Relaxed structures from a DFT study of a Si dangling bond (backed by two N and one O) near the interface of Si4O5N2 on Si(001)

They can include metastable forms and reference structures, such as a clean host or a free molecule. Learned potentials proposed many of the starting structures, and made any amorphous part.

A reaction's end (ClH5N22O54Si154), relaxed in HSE06:
236
Lattice="11.5491 0 0 0 11.5491 0 -0.5436 -0.5228 28.8671" pbc="T T T"
O 10.888 7.272 0.168
O 3.278 11.333 0.349
O 0.367 11.365 0.326
Si 10.275 11.428 0.525
Si 9.285 3.837 0.59
O 5.149 6.044 0.623
Si 4.918 11.26 0.637
Si 2.186 3.583 0.685
Si 4.559 7.548 0.682
Si 5.181 3.31 0.852
Si 9.448 7.452 1.003
Si 2.26 7.59 1.049
Si 1.82 11.363 1.138
Si 9.55 1.794 1.841
O 5.541 8.09 1.862
Si 9.541 9.582 1.974
Si 5.469 1.469 2.142
Si 5.462 5.256 2.065
Si 1.782 5.535 2.06
Si 1.828 1.839 2.249
Si 9.36 5.524 2.237
Si 5.517 9.679 2.303
Si 1.801 9.434 2.396
Si 7.568 1.725 3.276
Si 11.345 1.867 3.429
Si 7.382 5.611 3.439
Si 11.384 5.567 3.443
Si 7.606 9.66 3.399
Si 3.64 5.572 3.53
Si 11.323 9.46 3.529
Si 3.688 1.731 3.644
Si 3.674 9.578 3.753
Si 7.488 3.651 4.747
Si 7.492 7.62 4.716
Si 7.577 -0.061 4.829
Si 11.345 7.505 4.825
Si 11.355 11.454 4.793
Si 3.695 3.692 4.928
Si 11.368 3.711 4.873
Si 3.691 7.525 4.887
Si 3.636 -0.092 5.065
Si 9.399 7.539 6.146
Si 9.472 -0.101 6.201
Si 1.741 3.689 6.243
Si 5.64 3.675 6.227
Si 9.406 3.703 6.173
Si 1.729 7.54 6.194
Si 5.636 7.564 6.193
Si 5.655 11.43 6.229
Si 1.66 -0.108 6.26
Si 9.415 5.634 7.544
Si 1.707 9.48 7.538
Si 9.443 9.484 7.516
Si 1.722 1.786 7.616
Si 5.627 1.769 7.601
Si 9.453 1.797 7.578
Si 1.744 5.634 7.58
Si 5.647 5.632 7.555
Si 5.619 9.487 7.559
Si 3.68 1.755 8.921
Si 7.538 1.761 8.949
Si 3.698 5.638 8.915
Si 11.354 5.637 8.923
Si 3.649 9.501 8.87
Si 7.54 9.493 8.915
Si 11.359 9.49 8.905
Si 11.365 1.783 8.961
Si 7.532 5.635 8.95
Si 3.663 7.602 10.249
Si -0.167 -0.158 10.311
Si 3.665 -0.166 10.283
Si 7.531 -0.158 10.325
Si -0.169 3.703 10.288
Si 3.691 3.682 10.254
Si 7.526 3.687 10.274
Si -0.167 7.59 10.268
Si 7.537 7.584 10.282
Si 1.778 3.664 11.624
Si 5.603 3.688 11.623
Si 9.445 3.651 11.608
Si 1.754 7.563 11.649
Si 9.473 7.608 11.624
Si 5.585 7.665 11.603
Si 1.772 -0.169 11.684
Si 5.571 -0.16 11.661
Si 9.468 -0.154 11.681
Si 9.501 5.616 12.836
Si 5.542 5.698 12.836
Si 1.757 1.763 13.044
Si 5.573 1.762 13.008
Si 9.458 1.77 13.041
Si 1.773 5.589 12.953
Si 1.812 9.463 13.074
Si 5.625 9.522 13.107
Si 9.46 9.492 13.069
Si 7.526 5.788 14.015
Si -0.188 5.435 14.242
Si 3.707 5.668 14.306
Si -0.169 1.717 14.424
Si 7.498 1.731 14.361
Si 3.681 1.818 14.422
Si -0.142 9.415 14.394
Si 3.721 9.454 14.519
Si 7.569 9.625 14.505
Si 7.358 3.872 15.253
Si -0.096 7.354 15.523
Si 7.553 7.544 15.575
Si 3.641 3.804 15.746
Si -0.187 -0.229 15.784
Si 3.728 -0.096 15.791
Si -0.22 3.614 15.829
Si 3.753 7.463 15.865
Si 7.635 -0.006 16.031
Si 9.106 3.864 16.704
Si 5.664 4.441 16.78
Si 9.512 7.066 16.759
Si 5.805 6.792 16.929
Si 1.711 6.858 16.931
Si 1.739 0.174 16.996
H 1.727 1.674 17.017
Si 1.749 4.345 17.094
Si 5.584 -0.028 17.261
N 9.317 5.417 17.404
Si 9.689 -0.038 17.465
O 8.331 2.736 17.687
O 5.4 10.094 18.115
O 1.392 7.821 18.228
O 6.094 3.94 18.322
N 5.68 1.353 18.388
N 9.8 7.62 18.391
O 9.506 10.215 18.422
O 10.235 1.107 18.539
Si 6.955 2.58 18.55
O 6.303 6.969 18.486
O 2.051 3.672 18.581
Si 9.722 6.001 18.938
Si 1.858 -0.072 19.325
N 3.602 -0.092 19.435
Si 9.422 8.926 19.393
O 11.145 5.435 19.471
O 3.434 8.677 19.516
Si 4.459 9.938 19.452
Si 4.568 1.31 19.745
Si 1.831 8.364 19.679
N 1.05 1.456 19.933
Si 7.161 7.062 19.86
Si 10.878 1.298 20.035
O 7.531 2.267 20.019
N 7.838 8.653 19.983
Si 1.921 2.996 20.06
N 8.503 5.931 20.111
N 1.212 9.979 20.055
N 3.443 2.389 20.646
O 1.384 7.087 20.674
O 10.404 9.008 20.73
O 5.46 9.713 20.695
O 7.62 -0.33 20.788
Si 0.457 5.696 20.825
O 10.619 -0.032 20.898
O 10.209 2.48 20.93
H 6.16 6.85 20.909
O 1.329 4.276 20.977
Si 7.044 9.728 21.024
Si 7.145 1.173 21.163
Si -0.085 10.176 21.183
N 5.472 1.23 21.26
Si 9.014 5.66 21.723
N 10.752 5.885 22.035
Si 4.01 1.504 22.081
O 8.633 4.16 22.178
Cl 3.314 11.106 22.225
Si 9.277 2.689 22.263
O 8.037 1.649 22.415
O 8.066 6.684 22.552
O 7.285 9.249 22.564
O 0.48 10.337 22.703
Si 7.189 7.811 23.304
O 5.597 7.446 23.369
O 3.853 1.983 23.617
O 10.115 2.518 23.621
H 1.25 4.765 23.746
Si 10.933 6.173 23.731
O 10.747 7.749 24.102
Si 0.9 10.897 24.206
H 7.042 4.389 24.348
N 0.83 5.474 24.33
O 9.608 5.542 24.447
O 3.184 8.098 24.36
O 2.301 0.05 24.639
O -0.145 0.506 24.571
Si 4.67 7.527 24.696
N 7.788 7.76 24.911
Si 3.504 1.064 24.975
Si 10.395 1.681 24.97
N 7.083 4.968 25.173
N 0.819 9.482 25.154
Si 8.354 6.103 25.311
O 4.839 0.277 25.441
O 4.583 6.042 25.376
Si 10.85 8.754 25.376
O 9.73 9.913 25.488
O 9.119 0.948 25.645
Si 2.15 8.513 25.564
N 5.338 8.629 25.836
O 10.983 2.74 26.026
Si 1.315 5.566 25.984
Si 7.019 8.845 26.034
N 7.217 10.569 26.038
O 3.041 2.046 26.159
Si 5.718 5.174 26.178
O 1.761 7.094 26.238
Si 8.843 11.031 26.278
O 2.466 4.529 26.441
Si 5.872 -0.07 26.664
O 10.849 7.912 26.747
O 2.921 9.38 26.673
N 5.089 3.717 26.83
N 8.842 6.169 26.936
N -0.035 5.248 27.008
Si 3.397 3.355 27.058
Si 4.415 9.107 27.19
O 6.419 1.313 27.306
Si -0.416 3.61 27.372
O 6.276 6.066 27.423
Si 10.428 6.503 27.433
O 7.438 8.4 27.544
Si 6.054 2.77 27.947
Si 7.612 6.82 27.942
N 5.059 10.545 27.895
O 9.177 11.03 27.869
O 0.713 2.861 28.235
O 9.872 3.595 28.346
O 4.341 7.907 28.25
O 7.421 3.424 28.501
H 1.192 7.288 28.559
N 3.179 3.032 28.764
